Relaxed structures from a DFT study of Cl on Se's site at the coherent twin boundary on (111) in ZnSe (F-43m)

They can include metastable forms and reference structures, such as a clean host or a free molecule. Learned potentials proposed many of the starting structures, and made any amorphous part.

A guest at one site (ClSe119Zn120, charge +1), relaxed in r2SCAN:
240
Lattice="12.0207 -6.9402 0 0 13.8803 0 0 0 32.7394" pbc="T T T"
Se 6.006 -3.467 2.439
Se 10.006 -3.48 2.43
Cl 0.001 0.001 2.446
Se 4.005 0.016 2.43
Se 8.014 0 2.438
Se 2.016 3.46 2.43
Se 6.016 3.473 2.439
Se 10.033 3.465 2.43
Se 0.001 6.935 2.439
Se 4.007 6.941 2.438
Se 8.017 6.956 2.43
Se 1.989 10.405 2.43
Zn 7.998 -4.617 3.284
Zn 2.147 -1.239 3.322
Zn 6.016 -1.156 3.268
Zn 10.015 -1.152 3.268
Zn 4.025 2.324 3.284
Zn 8.012 2.309 3.268
Zn 0.001 2.479 3.322
Zn 9.875 5.701 3.323
Zn 2.007 5.788 3.268
Zn 6.006 5.784 3.268
Zn 0.001 9.234 3.284
Zn 4.01 9.249 3.268
Se 8.005 -4.621 5.72
Se 6.006 -1.152 5.713
Se 10.016 -1.162 5.713
Se 1.989 -1.147 5.722
Se 0.001 2.296 5.722
Se 4.017 2.319 5.72
Se 8.021 2.316 5.713
Se 2.006 5.778 5.713
Se 6.016 5.788 5.713
Se 10.034 5.793 5.723
Se 0.001 9.243 5.72
Se 4.001 9.256 5.713
Zn 9.996 -5.77 6.56
Zn 4.012 -2.316 6.551
Zn 8.009 -2.306 6.553
Zn 10.014 1.149 6.553
Zn 2.026 1.17 6.559
Zn 6.02 1.158 6.553
Zn 0.001 4.633 6.551
Zn 4.013 4.634 6.553
Zn 8.01 4.625 6.551
Zn 2.008 8.089 6.553
Zn 6.002 8.098 6.553
Zn 0.001 11.542 6.56
Se 10.017 -5.783 9.001
Se 4.005 -2.312 8.996
Se 8.013 -2.312 9
Se 2.005 1.157 9.001
Se 6.013 1.158 9
Se 10.018 1.155 9
Se 0.001 4.625 8.996
Se 4.009 4.628 9
Se 8.016 4.628 8.996
Se 2.004 8.095 9
Se 6.009 8.098 9
Se 0.001 11.566 9.001
Zn 8.011 -4.624 9.829
Zn 2.005 -1.157 9.83
Zn 6.01 -1.155 9.828
Zn 10.017 -1.158 9.828
Zn 0 2.315 9.83
Zn 4.011 2.316 9.829
Zn 8.016 2.314 9.828
Zn 2.005 5.782 9.828
Zn 6.012 5.785 9.828
Zn 10.017 5.783 9.83
Zn 0 9.25 9.829
Zn 4.006 9.254 9.828
Se 8.014 -4.626 12.271
Se 2.004 -1.156 12.272
Se 6.01 -1.157 12.271
Se 10.018 -1.157 12.271
Se 0 2.314 12.271
Se 4.007 2.314 12.271
Se 8.014 2.314 12.271
Se 2.003 5.783 12.271
Se 6.011 5.784 12.271
Se 10.018 5.784 12.272
Se 0 9.254 12.272
Se 4.007 9.254 12.271
Zn 6.01 -3.47 13.094
Zn 10.017 -3.47 13.094
Zn 0 0 13.095
Zn 4.008 0.001 13.094
Zn 8.014 0 13.093
Zn 2.004 3.471 13.094
Zn 6.011 3.47 13.094
Zn 10.018 3.47 13.094
Zn 0 6.94 13.094
Zn 4.007 6.94 13.093
Zn 8.014 6.941 13.094
Zn 2.004 10.41 13.094
Se 6.011 -3.47 15.542
Se 10.018 -3.47 15.542
Se 0 0 15.542
Se 4.007 0 15.542
Se 8.014 0 15.541
Se 2.004 3.47 15.542
Se 6.011 3.47 15.542
Se 10.018 3.47 15.542
Se 0 6.94 15.542
Se 4.007 6.94 15.541
Se 8.014 6.94 15.542
Se 2.004 10.41 15.542
Zn 10.017 -5.783 16.361
Zn 4.007 -2.313 16.36
Zn 8.014 -2.313 16.36
Zn 2.004 1.157 16.361
Zn 6.011 1.157 16.36
Zn 10.017 1.157 16.36
Zn 0 4.627 16.36
Zn 4.007 4.627 16.36
Zn 8.014 4.627 16.36
Zn 2.004 8.097 16.36
Zn 6.01 8.097 16.36
Zn 0 11.567 16.361
Se 10.018 -5.783 18.812
Se 4.007 -2.313 18.812
Se 8.014 -2.313 18.812
Se 2.004 1.157 18.812
Se 6.011 1.157 18.812
Se 10.017 1.157 18.812
Se 0 4.627 18.812
Se 4.007 4.627 18.812
Se 8.014 4.627 18.812
Se 2.004 8.097 18.812
Se 6.01 8.097 18.812
Se 0 11.567 18.812
Zn 8.014 -4.627 19.626
Zn 2.004 -1.157 19.627
Zn 6.01 -1.157 19.626
Zn 10.018 -1.157 19.626
Zn 0 2.313 19.627
Zn 4.007 2.314 19.626
Zn 8.014 2.314 19.626
Zn 2.004 5.783 19.626
Zn 6.011 5.784 19.626
Zn 10.018 5.784 19.627
Zn 0 9.254 19.626
Zn 4.007 9.254 19.626
Se 8.014 -4.627 22.082
Se 2.003 -1.157 22.083
Se 6.01 -1.157 22.082
Se 10.018 -1.157 22.082
Se 0 2.313 22.083
Se 4.007 2.313 22.082
Se 8.014 2.314 22.082
Se 2.003 5.783 22.082
Se 6.011 5.783 22.082
Se 10.018 5.784 22.083
Se 0 9.254 22.082
Se 4.007 9.254 22.082
Zn 6.011 -3.47 22.898
Zn 10.018 -3.47 22.898
Zn 0 0 22.898
Zn 4.007 0 22.899
Zn 8.014 0 22.896
Zn 2.003 3.47 22.898
Zn 6.01 3.47 22.898
Zn 10.017 3.47 22.898
Zn 0 6.941 22.898
Zn 4.007 6.94 22.896
Zn 8.014 6.94 22.898
Zn 2.003 10.411 22.899
Se 6.012 -3.471 25.364
Se 10.018 -3.47 25.365
Se 0 0 25.366
Se 4.007 -0.001 25.365
Se 8.014 0 25.361
Se 2.003 3.47 25.365
Se 6.009 3.469 25.364
Se 10.017 3.471 25.365
Se 0 6.942 25.364
Se 4.007 6.94 25.361
Se 8.015 6.94 25.365
Se 2.004 10.411 25.365
Zn 8.016 -4.628 26.173
Zn 2.003 -1.156 26.173
Zn 6.012 -1.157 26.17
Zn 10.017 -1.155 26.17
Zn 0 2.313 26.173
Zn 4.006 2.313 26.173
Zn 8.013 2.313 26.17
Zn 2.004 5.785 26.17
Zn 6.01 5.783 26.17
Zn 10.018 5.784 26.173
Zn 0 9.255 26.173
Zn 4.008 9.253 26.17
Se 8.015 -4.627 28.639
Se 2.004 -1.157 28.64
Se 6.013 -1.157 28.633
Se 10.017 -1.155 28.633
Se 0 2.314 28.64
Se 4.006 2.313 28.639
Se 8.013 2.312 28.633
Se 2.005 5.786 28.633
Se 6.009 5.783 28.633
Se 10.017 5.783 28.64
Se 0 9.255 28.639
Se 4.009 9.252 28.633
Zn 10.017 -5.783 29.437
Zn 4.012 -2.316 29.433
Zn 8.016 -2.312 29.44
Zn 2.005 1.157 29.437
Zn 6.011 1.155 29.44
Zn 10.016 1.158 29.44
Zn 0 4.633 29.433
Zn 4.006 4.628 29.44
Zn 8.009 4.624 29.433
Zn 2.006 8.098 29.44
Zn 6.01 8.095 29.44
Zn 0 11.566 29.437
Se 10.006 -5.776 31.921
Se 4.017 -2.319 31.899
Se 8.015 -2.312 31.905
Se 2.016 1.164 31.921
Se 6.011 1.156 31.905
Se 10.016 1.157 31.905
Se 0 4.638 31.899
Se 4.006 4.628 31.905
Se 8.004 4.621 31.899
Se 2.005 8.097 31.905
Se 6.01 8.096 31.905
Se 0 11.554 31.921
Zn 0.001 0 32.544
Zn 6.02 -3.475 32.722
Zn 10.024 -3.448 32.707
Zn 4.023 -0.016 32.707
Zn 8.014 0 32.72
Zn 1.998 3.492 32.707
Zn 6.002 3.465 32.722
Zn 9.996 3.465 32.707
Zn 4.007 6.94 32.72
Zn 7.998 6.924 32.707
Zn 0 6.951 32.721
Zn 2.026 10.405 32.707

A guest at one site (ClSe119Zn120, charge +1), relaxed in r2SCAN:
240
Lattice="12.0207 -6.9402 0 0 13.8803 0 0 0 32.7394" pbc="T T T"
Se 6.011 -3.47 2.441
Se 10.018 -3.47 2.442
Se 0 0 2.442
Se 4.007 0 2.442
Se 8.014 0 2.442
Se 2.003 3.47 2.442
Se 6.01 3.47 2.441
Se 10.018 3.471 2.442
Se 0 6.941 2.441
Se 4.007 6.94 2.442
Se 8.014 6.94 2.442
Se 2.004 10.411 2.442
Zn 8.015 -4.627 3.252
Zn 2.004 -1.157 3.252
Zn 6.01 -1.157 3.251
Zn 10.018 -1.157 3.251
Zn 0 2.314 3.252
Zn 4.007 2.313 3.252
Zn 8.014 2.314 3.251
Zn 2.003 5.784 3.251
Zn 6.011 5.783 3.251
Zn 10.018 5.784 3.252
Zn 0 9.254 3.252
Zn 4.007 9.254 3.251
Se 8.015 -4.627 5.712
Se 2.003 -1.156 5.713
Se 6.01 -1.157 5.711
Se 10.018 -1.157 5.711
Se 0 2.313 5.713
Se 4.007 2.313 5.712
Se 8.014 2.314 5.711
Se 2.003 5.783 5.711
Se 6.012 5.783 5.711
Se 10.018 5.784 5.713
Se 0 9.255 5.712
Se 4.007 9.255 5.711
Zn 10.018 -5.784 6.524
Zn 4.007 -2.313 6.525
Zn 8.014 -2.313 6.521
Zn 2.003 1.157 6.524
Zn 6.011 1.157 6.521
Zn 10.017 1.156 6.521
Zn 0 4.626 6.525
Zn 4.008 4.628 6.522
Zn 8.015 4.627 6.525
Zn 2.004 8.097 6.521
Zn 6.01 8.097 6.521
Zn 0.001 11.568 6.524
Se 10.017 -5.783 8.998
Se 4.006 -2.313 8.996
Se 8.013 -2.312 8.991
Se 2.004 1.157 8.998
Se 6.013 1.157 8.991
Se 10.017 1.155 8.991
Se 0 4.626 8.996
Se 4.009 4.628 8.991
Se 8.015 4.627 8.996
Se 2.005 8.095 8.991
Se 6.009 8.097 8.991
Se 0 11.567 8.998
Zn 8.009 -4.624 9.793
Zn 2.005 -1.157 9.796
Zn 6.011 -1.155 9.8
Zn 10.016 -1.157 9.8
Zn 0 2.314 9.796
Zn 4.012 2.316 9.793
Zn 8.016 2.312 9.799
Zn 2.006 5.783 9.8
Zn 6.01 5.785 9.8
Zn 10.017 5.783 9.796
Zn 0 9.248 9.793
Zn 4.006 9.252 9.8
Se 8.004 -4.621 12.258
Se 2.016 -1.163 12.28
Se 6.011 -1.155 12.264
Se 10.016 -1.157 12.264
Se 0 2.327 12.28
Se 4.017 2.319 12.258
Se 8.015 2.312 12.264
Se 2.005 5.783 12.264
Se 6.01 5.785 12.264
Se 10.006 5.777 12.28
Se 0 9.242 12.258
Se 4.006 9.252 12.264
Zn 0 0 12.903
Zn 6.002 -3.465 13.08
Zn 9.996 -3.465 13.066
Zn 4.023 0.016 13.066
Zn 8.014 0 13.078
Zn 10.024 3.448 13.066
Zn 2.026 3.476 13.066
Zn 6.019 3.475 13.08
Zn 0 6.93 13.08
Zn 4.007 6.94 13.078
Zn 7.998 6.956 13.066
Zn 1.998 10.388 13.066
Se 6.016 -3.473 15.537
Se 10.032 -3.464 15.528
Cl 0.001 0 15.544
Se 4.004 -0.016 15.528
Se 8.014 0 15.536
Se 1.989 3.476 15.528
Se 6.005 3.467 15.537
Se 10.005 3.481 15.528
Se 0 6.946 15.537
Se 4.007 6.94 15.536
Se 8.016 6.924 15.528
Se 2.016 10.421 15.528
Zn 9.873 -5.7 16.421
Zn 4.024 -2.323 16.382
Zn 8.011 -2.309 16.367
Zn 2.147 1.239 16.421
Zn 6.015 1.156 16.367
Zn 10.015 1.152 16.367
Zn 0 4.646 16.382
Zn 4.01 4.631 16.367
Zn 7.997 4.617 16.382
Zn 2.006 8.093 16.367
Zn 6.005 8.097 16.367
Zn 0 11.403 16.42
Se 10.032 -5.792 18.821
Se 4.017 -2.319 18.819
Se 8.02 -2.315 18.812
Se 1.988 1.148 18.821
Se 6.006 1.152 18.812
Se 10.016 1.163 18.812
Se 0 4.638 18.819
Se 4.001 4.625 18.812
Se 8.004 4.621 18.819
Se 2.005 8.103 18.812
Se 6.015 8.092 18.812
Se 0 11.585 18.821
Zn 8.009 -4.624 19.644
Zn 6.019 -1.158 19.647
Zn 10.013 -1.148 19.646
Zn 4.012 2.316 19.644
Zn 8.008 2.306 19.647
Zn 2.007 5.792 19.646
Zn 6.001 5.783 19.647
Zn 0 9.248 19.644
Zn 4.012 9.246 19.647
Zn 2.026 -1.17 19.652
Zn 0 2.339 19.652
Zn 9.995 5.77 19.652
Se 8.017 -4.629 22.084
Se 2.004 -1.157 22.088
Se 6.013 -1.158 22.087
Se 10.017 -1.154 22.087
Se 0 2.314 22.087
Se 4.003 2.311 22.084
Se 8.011 2.312 22.087
Se 2.003 5.786 22.087
Se 6.008 5.782 22.087
Se 10.017 5.783 22.087
Se 0 9.258 22.084
Se 4.009 9.252 22.087
Zn 6.012 -3.471 22.918
Zn 10.016 -3.466 22.919
Zn 0 0 22.919
Zn 4.01 -0.001 22.919
Zn 8.014 0 22.922
Zn 2.004 3.474 22.919
Zn 6.008 3.469 22.918
Zn 10.014 3.467 22.919
Zn 0 6.943 22.918
Zn 4.007 6.94 22.922
Zn 8.01 6.939 22.919
Zn 2.006 10.408 22.919
Se 6.011 -3.471 25.367
Se 10.017 -3.47 25.368
Se 0 0 25.367
Se 4.007 0 25.368
Se 8.014 0 25.37
Se 2.003 3.47 25.368
Se 6.009 3.47 25.367
Se 10.017 3.47 25.368
Se 0 6.941 25.367
Se 4.007 6.94 25.37
Se 8.014 6.94 25.368
Se 2.004 10.41 25.368
Zn 8.014 -4.627 26.193
Zn 2.004 -1.157 26.193
Zn 6.011 -1.157 26.193
Zn 10.018 -1.156 26.193
Zn 0 2.314 26.193
Zn 4.007 2.313 26.193
Zn 8.013 2.314 26.193
Zn 2.003 5.784 26.193
Zn 6.01 5.783 26.193
Zn 10.017 5.783 26.193
Zn 0 9.254 26.194
Zn 4.008 9.254 26.193
Se 8.014 -4.627 28.64
Se 2.003 -1.157 28.64
Se 6.01 -1.157 28.64
Se 10.018 -1.157 28.64
Se 0 2.313 28.64
Se 4.007 2.313 28.64
Se 8.014 2.314 28.64
Se 2.003 5.784 28.64
Se 6.011 5.783 28.64
Se 10.017 5.784 28.64
Se 0 9.254 28.64
Se 4.007 9.254 28.64
Zn 10.018 -5.783 29.458
Zn 4.007 -2.313 29.459
Zn 8.014 -2.313 29.458
Zn 2.003 1.157 29.458
Zn 6.01 1.157 29.458
Zn 10.017 1.157 29.458
Zn 0 4.627 29.459
Zn 4.007 4.627 29.458
Zn 8.014 4.627 29.459
Zn 2.004 8.097 29.458
Zn 6.011 8.097 29.458
Zn 0 11.567 29.458
Se 10.018 -5.783 31.91
Se 4.007 -2.313 31.911
Se 8.014 -2.313 31.91
Se 2.003 1.157 31.91
Se 6.01 1.157 31.91
Se 10.017 1.157 31.91
Se 0 4.627 31.911
Se 4.007 4.627 31.91
Se 8.014 4.627 31.911
Se 2.004 8.097 31.91
Se 6.011 8.097 31.91
Se 0 11.567 31.91
Zn 6.011 -3.47 32.725
Zn 10.018 -3.47 32.725
Zn 0 0 32.725
Zn 4.007 0 32.725
Zn 8.014 0 32.725
Zn 2.004 3.47 32.725
Zn 6.01 3.47 32.725
Zn 10.018 3.47 32.725
Zn 0 6.941 32.725
Zn 4.007 6.94 32.725
Zn 8.014 6.94 32.725
Zn 2.004 10.41 32.725
